Relaxed structures: I41/amd Sn(101) on P21/m Ta2Se3(10-1)

7 cells of Sn(101) on 4 of Ta2Se3(10-1), with [10-1] along [010]; the film is strained by +2.7% and −3.0% in the plane and +0.7% along its normal. The learned potential PET-MAD placed the film on the substrate, for up to three pairs of terminations. DFT then relaxed up to 6 Å on each side of the interface, with the rest of the substrate held and the rest of the film rigid, and the same atoms of each slab alone.

The interface (Se48Sn70Ta32), relaxed in r2SCAN+rVV10:
150
Lattice="-6.8299 0 0 -3.415 -19.824 0 0 0 38.4" pbc="T T F"
Se -7.679 -13.415 7.201
Se -4.264 -13.415 7.201
Se -4.264 -3.503 7.201
Se -0.85 -3.503 7.201
Se -5.971 -10.182 7.332
Se -2.556 -10.182 7.332
Se -5.971 -0.27 7.332
Se -2.556 -0.27 7.332
Se -9.386 -16.405 7.627
Se -5.971 -16.405 7.627
Se -5.971 -6.493 7.627
Se -2.556 -6.493 7.627
Ta -7.678 -18.239 8.149
Ta -4.263 -18.239 8.149
Ta -7.678 -8.327 8.149
Ta -4.263 -8.327 8.149
Ta -7.682 -11.532 8.915
Ta -4.267 -11.532 8.915
Ta -4.267 -1.62 8.915
Ta -0.852 -1.62 8.915
Ta -5.974 -14.016 9.026
Ta -2.559 -14.016 9.026
Ta -5.974 -4.104 9.026
Ta -2.559 -4.104 9.026
Ta -9.387 -17.208 10.165
Ta -5.973 -17.208 10.165
Ta -5.973 -7.296 10.165
Ta -2.558 -7.296 10.165
Se -7.679 -19.124 10.492
Se -4.264 -19.124 10.492
Se -7.679 -9.212 10.492
Se -4.264 -9.212 10.492
Se -5.974 -12.122 10.7
Se -2.559 -12.122 10.7
Se -5.974 -2.21 10.7
Se -2.559 -2.21 10.7
Se -7.679 -15.221 10.801
Se -4.264 -15.221 10.801
Se -7.679 -5.309 10.801
Se -4.264 -5.309 10.801
Se -9.398 -17.317 13.094
Se -5.966 -7.4 13.053
Se -5.985 -17.353 13.219
Se -4.291 -10.565 13.242
Se -2.555 -7.434 13.164
Se -7.681 -10.567 13.274
Se -0.854 -0.627 13.27
Se -4.242 -0.648 13.356
Se -2.574 -13.501 13.483
Se -5.974 -3.566 13.492
Se -2.545 -3.594 13.547
Se -5.982 -13.501 13.554
Ta -4.272 -5.459 13.849
Ta -7.702 -15.383 13.874
Ta -4.273 -15.383 13.885
Ta -7.663 -5.472 13.85
Ta -4.479 -8.65 14.892
Ta -7.465 -8.627 14.89
Ta -4.044 -18.56 14.956
Ta -7.926 -18.519 14.951
Ta -2.6 -11.2 15.012
Ta -5.965 -11.187 15.075
Ta -6.029 -1.272 15.084
Ta -2.46 -1.339 15.098
Ta -2.574 -14.326 15.88
Ta -5.968 -4.454 15.869
Ta -5.981 -14.349 15.979
Ta -2.55 -4.491 15.971
Se -7.622 -6.346 16.314
Se -4.307 -6.339 16.318
Se -7.712 -16.201 16.375
Se -4.247 -16.209 16.393
Se -5.973 -19.172 16.617
Se -2.56 -9.243 16.583
Se -7.73 -12.427 16.679
Se -4.237 -12.42 16.692
Se -4.258 -2.565 16.691
Se -5.983 -9.356 16.83
Se -0.831 -2.584 16.77
Se -9.375 -19.316 16.887
Sn -5.739 -14.021 19.038
Sn -2.325 -5.13 18.967
Sn -9.087 -16.621 19.37
Sn -5.649 -19.473 19.46
Sn -5.584 -2.526 19.509
Sn -2.16 -10.986 19.599
Sn -5.581 -8.211 19.62
Sn -2.679 -8.008 19.961
Sn -3.008 -13.839 20.148
Sn -6.1 -11.181 20.098
Sn -6.432 -5.331 20.101
Sn -9.649 -19.474 20.161
Sn -6.268 -16.693 20.247
Sn -2.75 -2.469 20.258
Sn -7.206 -13.887 21.837
Sn -3.779 -5.347 21.778
Sn -3.834 -16.665 22.034
Sn -7.325 -19.516 22.124
Sn -3.915 -10.995 22.121
Sn -7.375 -8.203 22.104
Sn -0.436 -2.488 22.125
Sn -7.726 -11.094 22.821
Sn -4.344 -8.105 22.85
Sn -7.752 -16.642 22.933
Sn -0.92 -5.347 22.919
Sn -4.326 -2.595 22.915
Sn -4.379 -19.479 22.954
Sn -4.352 -13.861 22.959
Sn -8.83 -19.543 24.841
Sn -5.415 -16.711 24.841
Sn -8.83 -13.879 24.841
Sn -5.415 -11.047 24.841
Sn -2 -8.215 24.841
Sn -5.415 -5.383 24.841
Sn -2 -2.551 24.841
Sn -5.935 -19.543 25.76
Sn -9.35 -16.711 25.76
Sn -5.935 -13.879 25.76
Sn -2.52 -11.047 25.76
Sn -5.935 -8.215 25.76
Sn -2.52 -5.383 25.76
Sn -5.935 -2.551 25.76
Sn -3.578 -19.546 27.644
Sn -6.992 -16.714 27.644
Sn -3.578 -13.882 27.644
Sn -6.992 -11.05 27.644
Sn -3.578 -8.218 27.644
Sn -6.992 -5.386 27.644
Sn -3.578 -2.554 27.644
Sn -7.511 -19.544 28.613
Sn -4.096 -16.712 28.613
Sn -7.511 -13.88 28.613
Sn -4.096 -11.048 28.613
Sn -7.511 -8.216 28.613
Sn -4.096 -5.383 28.613
Sn -0.681 -2.551 28.613
Sn -4.989 -19.548 30.414
Sn -8.404 -16.716 30.414
Sn -4.989 -13.884 30.414
Sn -8.404 -11.052 30.414
Sn -4.989 -8.22 30.414
Sn -1.574 -5.388 30.414
Sn -4.989 -2.556 30.414
Sn -8.989 -19.546 31.301
Sn -5.574 -16.714 31.301
Sn -8.989 -13.882 31.301
Sn -5.574 -11.05 31.301
Sn -2.159 -8.218 31.301
Sn -5.574 -5.386 31.301
Sn -2.159 -2.554 31.301

The strained slab of I41/amd Sn(101) alone (Sn70), relaxed in r2SCAN+rVV10:
70
Lattice="-6.8299 0 0 -3.415 -19.824 0 0 0 25.6" pbc="T T F"
Sn -5.835 -19.473 6.763
Sn -9.225 -16.637 6.843
Sn -5.836 -13.801 6.75
Sn -2.41 -10.971 6.774
Sn -5.828 -8.141 6.772
Sn -2.415 -5.312 6.765
Sn -5.824 -2.482 6.781
Sn -9.835 -19.481 7.693
Sn -6.374 -16.635 7.683
Sn -3.01 -13.794 7.694
Sn -6.406 -10.973 7.691
Sn -2.995 -8.14 7.691
Sn -6.414 -5.314 7.692
Sn -2.988 -2.482 7.691
Sn -7.315 -19.475 9.44
Sn -7.311 -13.807 9.431
Sn -3.897 -10.971 9.448
Sn -7.314 -8.15 9.447
Sn -3.898 -5.311 9.442
Sn -3.911 -16.641 9.489
Sn -0.483 -2.489 9.453
Sn -4.403 -19.486 10.471
Sn -7.812 -16.642 10.454
Sn -4.404 -13.801 10.474
Sn -7.816 -10.984 10.47
Sn -4.402 -8.143 10.469
Sn -0.988 -5.322 10.471
Sn -4.4 -2.483 10.469
Sn -8.869 -19.485 12.357
Sn -5.454 -16.653 12.357
Sn -8.869 -13.821 12.357
Sn -5.454 -10.989 12.357
Sn -2.039 -8.157 12.357
Sn -5.454 -5.325 12.357
Sn -2.039 -2.493 12.357
Sn -5.974 -19.485 13.277
Sn -9.389 -16.652 13.277
Sn -5.974 -13.82 13.277
Sn -2.559 -10.989 13.277
Sn -5.974 -8.156 13.277
Sn -2.559 -5.324 13.277
Sn -5.974 -2.493 13.277
Sn -3.617 -19.488 15.161
Sn -7.032 -16.655 15.161
Sn -3.617 -13.823 15.161
Sn -7.031 -10.992 15.161
Sn -3.617 -8.159 15.161
Sn -7.032 -5.327 15.161
Sn -3.617 -2.495 15.161
Sn -7.55 -19.485 16.129
Sn -4.135 -16.653 16.129
Sn -7.55 -13.821 16.129
Sn -4.135 -10.989 16.129
Sn -7.55 -8.157 16.129
Sn -4.135 -5.325 16.129
Sn -0.72 -2.493 16.129
Sn -5.028 -19.49 17.931
Sn -8.443 -16.658 17.931
Sn -5.028 -13.826 17.931
Sn -8.443 -10.994 17.931
Sn -5.028 -8.162 17.931
Sn -1.613 -5.33 17.931
Sn -5.028 -2.498 17.931
Sn -9.028 -19.488 18.818
Sn -5.613 -16.656 18.818
Sn -9.028 -13.824 18.818
Sn -5.613 -10.992 18.818
Sn -2.198 -8.16 18.818
Sn -5.613 -5.328 18.818
Sn -2.198 -2.496 18.818
